Relaxed structures from a DFT study of interstitial Ru in Si (Fd-3m)

They can include metastable forms and reference structures, such as a clean host or a free molecule. Learned potentials proposed many of the starting structures, and made any amorphous part.

A periodic cell (RuSi256, charge +1, net moment 3 μB), relaxed in r2SCAN:
257
Lattice="-10.8885 10.8885 10.8885 10.8885 -10.8885 10.8885 10.8885 10.8885 -10.8885" pbc="T T T"
Si 9.527 9.527 -9.527
Si 10.888 8.166 -8.167
Si 8.166 10.888 -8.167
Si 9.526 6.806 -6.807
Si 6.804 9.528 -6.806
Si 12.248 9.527 -6.805
Si 10.887 5.446 -5.445
Si 8.165 8.168 -5.445
Si 5.443 10.888 -5.445
Si 8.163 13.607 -5.446
Si 4.083 4.084 -4.083
Si 9.526 4.084 -4.086
Si 14.973 4.083 -4.084
Si 6.803 6.807 -4.085
Si 12.254 6.803 -4.088
Si 9.526 9.527 -4.083
Si 6.803 12.248 -4.085
Si 4.084 14.971 -4.083
Si 10.88 2.73 -2.714
Si 16.33 2.726 -2.718
Si 8.163 5.447 -2.724
Si 13.611 5.446 -2.721
Si 5.441 8.169 -2.722
Si 10.894 8.17 -2.728
Si 2.722 10.888 -2.723
Si 8.164 10.891 -2.721
Si 5.445 13.609 -2.723
Si 2.724 16.335 -2.725
Si 4.082 1.361 -1.359
Si 9.526 1.358 -1.359
Si 14.973 1.36 -1.36
Si 1.361 4.082 -1.362
Si 6.809 4.072 -1.372
Si 12.252 4.084 -1.36
Si 4.081 6.81 -1.361
Si 9.539 6.801 -1.373
Si 1.362 9.527 -1.364
Si 6.8 9.529 -1.362
Si 4.083 12.248 -1.363
Si 0.003 -0.002 0.002
Si 5.441 0 0.002
Si 10.886 0 0.004
Si 16.332 -0.001 0.002
Si 2.719 2.723 0.002
Si 8.162 2.72 0.005
Si 13.611 2.723 0.003
Si 19.054 2.721 0.001
Si 5.431 5.429 -0.014
Si 10.89 5.448 0.004
Si 2.713 8.166 0.013
Si 8.183 8.18 -0.016
Si 5.444 10.896 0.012
Si 2.728 13.623 -0.013
Si 0.001 16.334 0
Si 6.868 6.745 1.3
Si 1.338 12.27 1.32
Si 4.081 -1.362 1.362
Si 9.526 -1.362 1.363
Si 14.973 -1.362 1.362
Si 1.362 1.359 1.363
Si 6.802 1.359 1.364
Si 12.254 1.357 1.361
Si 17.693 1.36 1.361
Si -1.363 4.082 1.362
Si 4.08 4.083 1.367
Si 9.539 4.072 1.358
Si 14.973 4.084 1.362
Si 1.352 6.799 1.355
Si 12.252 6.808 1.363
Si 4.099 9.511 1.36
Si 9.529 9.53 1.367
Si 6.811 12.258 1.355
Si 4.083 14.973 1.362
Si 1.361 17.694 1.361
Si 5.444 -2.721 2.721
Si 10.888 -2.722 2.723
Si 16.333 -2.723 2.723
Si 2.721 -0.001 2.723
Si 8.164 0 2.725
Si 13.612 -0.002 2.725
Si 0 2.721 2.721
Si 5.44 2.722 2.726
Si 10.894 2.716 2.727
Si 16.332 2.722 2.722
Si 8.182 5.429 2.736
Si 13.611 5.445 2.724
Si 2.712 5.456 2.723
Si 5.513 8.092 2.65
Si -0.001 8.16 2.715
Si 10.889 8.17 2.726
Si -2.724 10.888 2.722
Si 2.669 10.941 2.704
Si 8.152 10.895 2.724
Si -0.005 13.615 2.724
Si 5.45 13.61 2.715
Si -2.723 16.333 2.723
Si 2.722 16.334 2.723
Si 4.084 -4.083 4.082
Si 9.527 -4.083 4.083
Si 14.97 -4.083 4.082
Si 6.804 -1.362 4.085
Si 12.248 -1.361 4.083
Si -1.362 1.361 4.083
Si 4.081 1.358 4.085
Si 9.526 1.361 4.084
Si 14.971 1.362 4.083
Si -4.084 4.083 4.083
Si 1.36 4.081 4.084
Si 6.8 4.082 4.086
Si 12.25 4.085 4.084
Si -1.363 6.806 4.083
Si 4.098 6.803 4.069
Si 9.528 6.811 4.086
Si 1.339 9.528 4.085
Ru 4.113 9.491 4.052
Si 6.803 9.511 4.068
Si -1.362 12.249 4.081
Si 4.083 12.27 4.083
Si 1.361 14.972 4.081
Si 5.443 -5.443 5.443
Si 10.891 -5.441 5.442
Si 16.33 -5.443 5.443
Si 2.723 -2.721 5.442
Si 8.166 -2.723 5.444
Si 13.61 -2.721 5.443
Si -0.002 0.001 5.444
Si 5.442 -0.001 5.444
Si 10.888 0 5.446
Si 2.721 2.722 5.444
Si 8.164 2.723 5.448
Si 13.611 2.723 5.446
Si -5.444 5.444 5.444
Si -0.014 5.431 5.439
Si 10.888 5.446 5.447
Si -2.724 8.167 5.444
Si -2.725 13.612 5.443
Si 5.444 5.456 5.453
Si 2.667 8.147 5.499
Si 8.152 8.167 5.452
Si -0.004 10.899 5.455
Si 5.46 10.941 5.498
Si 2.711 13.612 5.454
Si 9.535 -6.798 6.807
Si 6.804 -4.083 6.804
Si 12.251 -4.082 6.803
Si 4.082 -1.361 6.806
Si 9.527 -1.362 6.805
Si 14.97 -1.36 6.803
Si 1.36 1.36 6.805
Si 6.803 1.359 6.804
Si 12.249 1.361 6.805
Si -1.37 4.075 6.808
Si 4.082 4.081 6.805
Si 9.528 4.083 6.805
Si -4.084 6.806 6.805
Si 1.337 6.764 6.829
Si 6.811 6.799 6.814
Si 12.252 6.807 6.804
Si -6.804 9.528 6.806
Si -1.362 9.526 6.806
Si 4.081 9.528 6.827
Si 9.53 9.528 6.804
Si -4.082 12.245 6.801
Si 1.353 12.257 6.813
Si 6.846 12.271 6.826
Si 10.89 -8.167 8.165
Si 8.165 -5.443 8.165
Si 13.608 -5.443 8.167
Si 5.444 -2.722 8.166
Si 10.889 -2.724 8.165
Si 2.721 0.001 8.167
Si 8.163 -0.002 8.163
Si -0.001 2.721 8.166
Si 5.445 2.722 8.166
Si 10.889 2.722 8.165
Si -2.725 5.445 8.166
Si 2.727 5.431 8.18
Si 8.171 5.439 8.173
Si -5.445 8.167 8.166
Si -0.006 8.169 8.173
Si 5.45 8.16 8.167
Si 10.889 8.164 8.165
Si -8.167 10.889 8.167
Si -2.725 10.888 8.169
Si 2.71 10.898 8.169
Si 8.179 10.882 8.179
Si -5.448 13.605 8.161
Si 9.535 -9.525 9.534
Si 6.809 -6.804 9.529
Si 4.084 -4.082 9.528
Si 9.526 -4.082 9.526
Si 1.361 -1.361 9.529
Si 6.804 -1.361 9.526
Si -1.361 1.361 9.527
Si 4.083 1.361 9.527
Si 9.52 1.363 9.519
Si -4.086 4.084 9.527
Si 1.357 4.076 9.535
Si 6.803 4.082 9.529
Si 12.247 4.09 9.52
Si -6.806 6.806 9.527
Si -1.365 6.801 9.531
Si 4.083 6.806 9.529
Si 9.528 6.807 9.528
Si -9.528 9.527 9.526
Si -4.085 9.527 9.529
Si 1.361 9.526 9.529
Si 6.805 9.527 9.529
Si 5.443 -5.444 10.888
Si 10.881 -5.45 10.883
Si 2.723 -2.72 10.889
Si 8.165 -2.723 10.887
Si -0.001 0.003 10.89
Si 5.445 0 10.887
Si 10.875 -0.007 10.874
Si -2.718 2.728 10.884
Si 2.724 2.719 10.891
Si 8.164 2.721 10.889
Si -5.445 5.445 10.888
Si 0 5.445 10.891
Si 5.444 5.444 10.89
Si -8.167 8.166 10.888
Si -2.724 8.168 10.89
Si 2.722 8.167 10.89
Si 8.167 8.166 10.89
Si 6.806 -4.084 12.248
Si 4.085 -1.36 12.249
Si 9.525 -1.362 12.249
Si 6.805 1.36 12.249
Si 4.083 4.083 12.25
Si 9.525 4.085 12.245
Si -4.084 6.805 12.25
Si 1.361 6.806 12.25
Si 6.806 6.805 12.249
Si 1.363 1.36 12.251
Si -1.361 4.084 12.251
Si 8.165 -5.445 13.61
Si 5.444 -2.723 13.609
Si 2.724 0 13.611
Si 0 2.721 13.608
Si 5.444 2.722 13.61
Si -2.722 5.445 13.61
Si 2.721 5.444 13.61
Si 4.085 -4.083 14.972
Si 1.365 -1.359 14.973
Si 6.805 -1.362 14.97
Si -1.359 1.36 14.971
Si 4.084 1.362 14.972
Si -4.084 4.085 14.971
Si 1.36 4.083 14.971
Si 6.804 4.084 14.97
Si 2.724 -2.721 16.333
Si 0.001 0 16.332
Si 5.443 -0.002 16.33
Si -2.709 2.735 16.326
Si 2.721 2.723 16.332
Si 1.362 1.361 17.693

A periodic cell (RuSi256, charge +1, net moment 3 μB), relaxed in HSE06:
257
Lattice="-10.8781 10.8781 10.8781 10.8781 -10.8781 10.8781 10.8781 10.8781 -10.8781" pbc="T T T"
Si 9.518 9.519 -9.517
Si 10.877 8.159 -8.158
Si 8.158 10.878 -8.158
Si 9.516 6.801 -6.799
Si 6.798 9.519 -6.799
Si 10.875 5.442 -5.439
Si 8.157 8.161 -5.439
Si 8.155 13.594 -5.441
Si 4.079 4.081 -4.079
Si 9.516 4.081 -4.081
Si 14.958 4.082 -4.078
Si 6.796 6.801 -4.081
Si 12.242 6.797 -4.083
Si 9.516 9.518 -4.079
Si 6.797 12.236 -4.081
Si 4.079 14.957 -4.079
Si 10.869 2.728 -2.711
Si 16.314 2.722 -2.716
Si 8.155 5.442 -2.721
Si 13.598 5.442 -2.717
Si 5.436 8.161 -2.721
Si 10.884 8.162 -2.726
Si 8.157 10.881 -2.719
Si 5.441 13.597 -2.721
Si 2.721 16.32 -2.723
Si 4.079 1.36 -1.358
Si 9.516 1.357 -1.358
Si 14.958 1.361 -1.357
Si 1.36 4.079 -1.359
Si 6.802 4.067 -1.372
Si 12.24 4.081 -1.358
Si 4.076 6.805 -1.361
Si 9.53 6.795 -1.372
Si 6.792 9.521 -1.361
Si 4.078 12.238 -1.363
Si 0.003 -0.002 0.003
Si 5.437 -0.001 0.002
Si 10.875 -0.001 0.003
Si 16.316 0 0.003
Si 2.716 2.72 0.002
Si 8.155 2.717 0.004
Si 13.598 2.722 0.003
Si 5.422 5.42 -0.018
Si 10.88 5.442 0.004
Si 16.315 5.439 0
Si 2.709 8.158 0.01
Si 8.177 8.175 -0.019
Si 5.439 10.888 0.01
Si 2.727 13.612 -0.014
Si 0 16.319 0.001
Si 6.871 6.726 1.287
Si 1.337 12.26 1.315
Si 4.078 -1.361 1.361
Si 9.516 -1.361 1.362
Si 14.958 -1.361 1.361
Si 1.361 1.358 1.362
Si 6.796 1.357 1.362
Si 12.242 1.355 1.359
Si 17.676 1.36 1.361
Si -1.362 4.078 1.362
Si 4.076 4.078 1.367
Si 9.53 4.067 1.356
Si 14.958 4.081 1.362
Si 1.35 6.794 1.355
Si 12.24 6.801 1.362
Si 4.099 9.498 1.356
Si 9.52 9.521 1.367
Si 6.803 12.247 1.355
Si 4.079 14.961 1.36
Si 1.359 17.678 1.36
Si 5.518 8.078 2.639
Si 5.44 -2.719 2.719
Si 10.877 -2.719 2.72
Si 16.318 -2.721 2.72
Si 2.719 -0.001 2.721
Si 8.157 -0.001 2.722
Si 13.599 -0.002 2.721
Si 0 2.718 2.718
Si 5.436 2.718 2.722
Si 10.884 2.713 2.723
Si 16.316 2.72 2.72
Si 2.709 5.449 2.72
Si 8.177 5.42 2.736
Si 13.598 5.44 2.722
Si -0.005 8.151 2.712
Si 10.879 8.161 2.723
Si 2.663 10.934 2.71
Si 8.148 10.888 2.72
Si -0.004 13.601 2.722
Si 5.446 13.602 2.712
Si -2.72 16.317 2.721
Si 2.719 16.32 2.72
Ru 4.117 9.481 4.042
Si 4.08 -4.078 4.078
Si 9.518 -4.078 4.08
Si 14.956 -4.079 4.079
Si 1.358 -1.36 4.081
Si 6.798 -1.361 4.081
Si 12.236 -1.359 4.079
Si -1.36 1.36 4.079
Si 4.077 1.357 4.081
Si 9.516 1.36 4.08
Si 14.956 1.361 4.079
Si -4.081 4.079 4.08
Si 1.36 4.075 4.08
Si 6.792 4.077 4.083
Si 12.237 4.081 4.08
Si -1.364 6.799 4.08
Si 4.099 6.795 4.059
Si 9.52 6.805 4.083
Si 1.326 9.521 4.083
Si 6.802 9.498 4.059
Si -1.363 12.239 4.078
Si 4.076 12.271 4.083
Si 1.358 14.96 4.078
Si 5.438 -5.437 5.439
Si 10.881 -5.436 5.437
Si 16.315 -5.438 5.439
Si 2.721 -2.718 5.437
Si 8.158 -2.72 5.44
Si 13.597 -2.718 5.438
Si -0.002 0.001 5.44
Si 5.437 -0.001 5.44
Si 10.877 0 5.44
Si 16.315 0 5.438
Si 2.719 2.718 5.439
Si 8.157 2.72 5.442
Si 13.597 2.72 5.44
Si -5.439 5.439 5.44
Si -0.015 5.424 5.432
Si 5.439 5.449 5.449
Si 10.877 5.44 5.442
Si -2.723 8.159 5.439
Si 8.148 8.158 5.449
Si -2.723 13.6 5.439
Si 2.663 8.149 5.495
Si -0.008 10.892 5.453
Si 5.448 10.935 5.496
Si 2.705 13.605 5.453
Si 9.526 -6.791 6.802
Si 6.798 -4.078 6.799
Si 12.239 -4.078 6.797
Si 4.078 -1.36 6.8
Si 9.518 -1.36 6.799
Si 14.955 -1.358 6.796
Si 1.359 1.358 6.8
Si 6.797 1.358 6.798
Si 12.237 1.36 6.798
Si -1.368 4.072 6.802
Si 4.078 4.075 6.799
Si 9.518 4.079 6.799
Si -4.081 6.799 6.799
Si 1.337 6.753 6.821
Si 6.803 6.794 6.808
Si 12.239 6.8 6.798
Si -6.799 9.519 6.8
Si -1.363 9.517 6.8
Si 4.076 9.521 6.832
Si 9.522 9.519 6.799
Si -4.078 12.233 6.795
Si 1.351 12.246 6.808
Si 6.844 12.26 6.822
Si 10.879 -8.159 8.159
Si 8.157 -5.437 8.158
Si 13.595 -5.438 8.159
Si 5.438 -2.719 8.159
Si 10.878 -2.722 8.157
Si 2.719 0.001 8.16
Si 8.155 -0.002 8.156
Si 13.597 0 8.157
Si 0 2.718 8.159
Si 5.441 2.718 8.158
Si 10.878 2.719 8.157
Si -2.722 5.44 8.158
Si 2.727 5.424 8.173
Si 8.162 5.435 8.165
Si -5.44 8.159 8.159
Si -0.003 8.161 8.162
Si 5.446 8.151 8.163
Si 10.879 8.156 8.158
Si -8.16 10.878 8.16
Si -2.723 10.878 8.161
Si 2.705 10.892 8.167
Si 8.173 10.87 8.173
Si -5.443 13.591 8.152
Si 9.526 -9.515 9.526
Si 6.802 -6.798 9.52
Si 4.079 -4.078 9.52
Si 9.516 -4.078 9.518
Si 1.359 -1.36 9.52
Si 6.797 -1.359 9.518
Si 12.238 -1.359 9.515
Si -1.36 1.359 9.519
Si 4.079 1.36 9.518
Si 9.51 1.363 9.511
Si -4.081 4.081 9.518
Si 1.356 4.071 9.526
Si 6.797 4.078 9.52
Si 12.234 4.087 9.511
Si -6.8 6.8 9.518
Si -1.362 6.795 9.52
Si 4.079 6.799 9.523
Si 9.519 6.8 9.52
Si -9.519 9.518 9.518
Si -4.082 9.518 9.52
Si 1.358 9.517 9.522
Si 6.798 9.518 9.523
Si 8.157 -8.16 10.88
Si 10.871 -5.444 10.874
Si 2.719 -2.718 10.88
Si 8.156 -2.72 10.878
Si -0.001 0.002 10.88
Si 5.439 0 10.878
Si 10.864 -0.008 10.864
Si -2.716 2.726 10.874
Si 2.721 2.716 10.881
Si 8.156 2.719 10.879
Si -5.439 5.441 10.878
Si 0 5.44 10.88
Si 5.439 5.438 10.881
Si -8.16 8.158 10.878
Si -2.72 8.16 10.878
Si 2.719 8.159 10.881
Si 8.159 8.158 10.881
Si 6.798 -4.08 12.237
Si 4.08 -1.359 12.239
Si 9.514 -1.36 12.238
Si 1.361 1.358 12.24
Si 6.797 1.36 12.238
Si -1.36 4.081 12.24
Si 4.078 4.079 12.239
Si 9.517 4.081 12.235
Si -4.079 6.799 12.237
Si 1.359 6.799 12.239
Si 6.799 6.798 12.239
Si 8.156 -5.44 13.597
Si 5.438 -2.721 13.597
Si 2.72 0 13.599
Si 8.156 0 13.599
Si 0.001 2.719 13.596
Si 5.438 2.72 13.598
Si -2.719 5.441 13.597
Si 2.719 5.439 13.598
Si 4.08 -4.079 14.959
Si 1.362 -1.358 14.959
Si 6.797 -1.361 14.956
Si -1.357 1.359 14.958
Si 4.079 1.361 14.959
Si -4.08 4.083 14.958
Si 1.359 4.079 14.957
Si 6.796 4.081 14.957
Si 2.72 -2.718 16.318
Si 0.001 0 16.317
Si 5.437 -0.002 16.316
Si -2.705 2.734 16.31
Si 2.718 2.72 16.318
Si 1.36 1.36 17.678

A periodic cell (RuSi256, charge +1, net moment 1 μB), relaxed in HSE06:
257
Lattice="-10.8781 10.8781 10.8781 10.8781 -10.8781 10.8781 10.8781 10.8781 -10.8781" pbc="T T T"
Si 9.521 9.519 -9.514
Si 10.881 8.157 -8.156
Si 8.162 10.88 -8.156
Si 6.801 9.519 -6.798
Si 8.162 8.157 -5.44
Si 8.156 13.596 -5.441
Si 9.518 4.079 -4.079
Si 6.799 6.798 -4.083
Si 12.241 6.797 -4.081
Si 9.521 9.518 -4.083
Si 6.797 12.237 -4.082
Si 10.87 2.727 -2.707
Si 16.309 2.732 -2.702
Si 8.158 5.44 -2.722
Si 13.597 5.435 -2.721
Si 5.439 8.158 -2.727
Si 10.882 8.159 -2.724
Si 8.16 10.879 -2.726
Si 5.439 13.6 -2.726
Si 4.079 1.362 -1.358
Si 9.516 1.357 -1.355
Si 1.362 4.078 -1.363
Si 6.802 4.071 -1.368
Si 12.24 4.081 -1.355
Si 4.08 6.798 -1.37
Si 9.526 6.795 -1.368
Si 14.957 6.797 -1.36
Si 6.799 9.517 -1.37
Si 12.235 9.519 -1.358
Si 4.077 12.239 -1.37
Si 4.079 17.675 -1.358
Si 14.958 1.361 -1.348
Si 0.004 -0.001 0.005
Si 5.439 0.001 -0.001
Si 10.875 0.001 0.007
Si 16.317 0.001 0.008
Si 2.719 2.723 0.003
Si 8.156 2.718 0.002
Si 13.596 2.722 0.007
Si 5.431 5.427 -0.017
Si 10.88 5.441 0.002
Si 2.71 8.15 -0.014
Si 8.17 8.166 -0.017
Si 13.596 8.158 -0.001
Si 5.447 10.887 -0.014
Si 10.874 10.878 0.003
Si 2.726 13.61 -0.017
Si 0.001 16.319 0.002
Si 5.438 16.314 0.003
Si 2.718 19.036 -0.001
Si 1.354 6.794 1.338
Si 6.837 6.76 1.319
Si 4.079 9.519 1.322
Si 6.803 12.243 1.338
Si 1.321 12.277 1.32
Si 4.079 -1.36 1.358
Si 9.514 -1.36 1.364
Si 14.957 -1.36 1.366
Si 1.363 1.361 1.362
Si 6.796 1.362 1.362
Si 12.238 1.359 1.364
Si 17.678 1.361 1.364
Si -1.36 4.08 1.36
Si 4.08 4.086 1.365
Si 9.525 4.072 1.356
Si 14.957 4.083 1.364
Si 12.235 6.801 1.362
Si -1.354 9.52 1.365
Si 9.511 9.517 1.365
Si 4.077 14.951 1.365
Si 1.362 17.675 1.362
Si 5.48 8.117 2.643
Si 2.678 10.92 2.643
Si 5.436 -2.719 2.72
Si 10.873 -2.721 2.722
Si 16.316 -2.719 2.723
Si 2.721 0 2.72
Si 8.154 0.002 2.722
Si 13.597 0 2.723
Si 0.004 2.725 2.718
Si 5.436 2.723 2.723
Si 10.879 2.718 2.722
Si 16.318 2.724 2.722
Si -2.715 5.444 2.718
Si 8.17 5.427 2.723
Si 13.595 5.443 2.722
Si 2.711 5.46 2.708
Si 0.02 8.151 2.708
Si 10.874 8.161 2.723
Si -2.717 10.876 2.723
Si 8.137 10.886 2.708
Si -0.013 13.61 2.724
Si 5.446 13.577 2.708
Si -2.722 16.319 2.722
Si 2.721 16.314 2.723
Si 4.079 -4.08 4.08
Si 1.362 -1.36 4.08
Si 6.795 -1.36 4.08
Si 12.234 -1.36 4.08
Si -1.356 1.364 4.08
Si 4.079 1.36 4.08
Si 9.513 1.364 4.079
Si 14.957 1.363 4.08
Si -4.076 4.084 4.08
Si 1.365 4.088 4.079
Si 6.792 4.088 4.081
Si 12.233 4.084 4.079
Si -1.352 6.805 4.079
Si 4.079 6.813 4.08
Si 9.509 6.805 4.081
Si -4.08 9.519 4.08
Si 1.374 9.519 4.08
Ru 4.079 9.518 4.08
Si 6.783 9.518 4.08
Si -1.352 12.232 4.081
Si 4.078 12.224 4.08
Si 9.509 12.232 4.079
Si 1.365 14.949 4.081
Si 6.792 14.949 4.079
Si -4.076 14.953 4.08
Si -1.356 17.673 4.08
Si 10.879 -5.437 5.437
Si 2.721 -2.719 5.44
Si 8.154 -2.721 5.438
Si 13.597 -2.719 5.437
Si 0.003 0.002 5.438
Si 5.436 0 5.44
Si 10.873 0.002 5.438
Si 16.316 0 5.437
Si 2.721 2.723 5.437
Si 8.153 2.725 5.441
Si 13.595 2.724 5.438
Si -5.438 5.443 5.438
Si -0.013 5.427 5.436
Si 10.872 5.444 5.441
Si -2.717 8.161 5.437
Si -5.44 10.876 5.44
Si 10.874 10.876 5.437
Si -2.715 13.593 5.441
Si -5.438 16.314 5.438
Si 0.004 16.312 5.441
Si 5.436 16.314 5.437
Si 5.446 5.46 5.451
Si 2.677 8.117 5.517
Si 8.137 8.151 5.451
Si 0.02 10.886 5.451
Si 5.48 10.92 5.517
Si 2.711 13.577 5.451
Si 9.525 -6.791 6.803
Si 6.796 -4.081 6.798
Si 12.238 -4.078 6.796
Si 4.079 -1.36 6.802
Si 9.514 -1.359 6.795
Si 14.957 -1.36 6.794
Si 1.362 1.362 6.798
Si 6.794 1.361 6.797
Si 12.236 1.361 6.795
Si -1.368 4.072 6.803
Si 4.077 4.086 6.795
Si 9.517 4.08 6.799
Si 14.956 4.083 6.795
Si -4.078 6.801 6.798
Si 1.32 6.76 6.84
Si 6.803 6.794 6.822
Si 12.236 6.803 6.797
Si -6.8 9.519 6.802
Si -1.354 9.517 6.795
Si 4.079 9.518 6.838
Si 9.512 9.52 6.795
Si -4.079 12.234 6.797
Si 1.354 12.243 6.822
Si 6.837 12.277 6.84
Si 4.08 14.951 6.795
Si 10.88 -8.16 8.158
Si 8.156 -5.437 8.158
Si 13.596 -5.441 8.153
Si 5.439 -2.721 8.16
Si 10.875 -2.72 8.153
Si 2.718 0.001 8.16
Si 8.153 -0.001 8.154
Si 13.597 0.001 8.151
Si 0.001 2.718 8.158
Si 5.438 2.724 8.157
Si 10.878 2.719 8.156
Si -2.722 5.441 8.158
Si 2.726 5.427 8.176
Si 8.165 5.432 8.171
Si 13.598 5.444 8.154
Si -5.439 8.158 8.16
Si -0.013 8.166 8.176
Si 5.447 8.15 8.174
Si 10.874 8.159 8.157
Si -8.161 10.879 8.16
Si -2.717 10.878 8.157
Si 2.71 10.887 8.174
Si 8.17 10.871 8.176
Si -5.441 13.593 8.154
Si 9.526 -9.515 9.527
Si 6.802 -6.791 9.527
Si 9.516 -4.076 9.515
Si 6.8 -1.36 9.52
Si 12.236 -1.358 9.508
Si -1.359 1.357 9.515
Si 4.079 1.362 9.518
Si 9.51 1.363 9.511
Si -4.083 4.081 9.515
Si 1.356 4.071 9.527
Si 6.795 4.078 9.523
Si 12.234 4.088 9.511
Si -1.369 6.795 9.527
Si 4.077 6.798 9.53
Si 9.519 6.802 9.523
Si -4.078 9.519 9.518
Si 1.358 9.517 9.53
Si 6.799 9.52 9.53
Si 12.235 9.519 9.518
Si 8.158 -8.159 10.882
Si 5.438 -5.434 10.883
Si 10.87 -5.446 10.867
Si 8.162 -2.719 10.881
Si 5.44 0.001 10.877
Si 10.866 -0.007 10.862
Si -2.713 2.727 10.867
Si 2.72 2.715 10.883
Si 8.156 2.718 10.88
Si 0 5.439 10.881
Si 5.439 5.437 10.885
Si -2.725 8.159 10.883
Si 2.718 8.158 10.887
Si 8.16 8.158 10.885
Si 6.8 -4.075 12.241
Si 4.079 -1.36 12.236
Si 1.357 1.356 12.24
Si 6.8 1.357 12.24
Si -1.361 4.079 12.238
Si 4.078 4.076 12.242
Si 9.511 4.087 12.235
Si -4.084 6.797 12.241
Si 1.358 6.798 12.243
Si 6.797 6.8 12.242
Si 5.438 -2.717 13.598
Si 2.719 -0.002 13.598
Si -0.006 2.715 13.596
Si 5.44 2.716 13.6
Si -2.725 5.434 13.596
Si 2.717 5.435 13.6
Si 4.079 -4.076 14.958
Si 1.359 -1.36 14.958
Si 4.079 1.357 14.958
Si 1.355 4.075 14.958
Si -1.365 6.795 14.958
Si 4.079 6.796 14.958
Si 2.719 -2.717 16.318
Si -2.708 2.732 16.314
Si 2.717 2.716 16.316
Si 1.357 1.357 17.676
Si 4.079 4.076 17.674
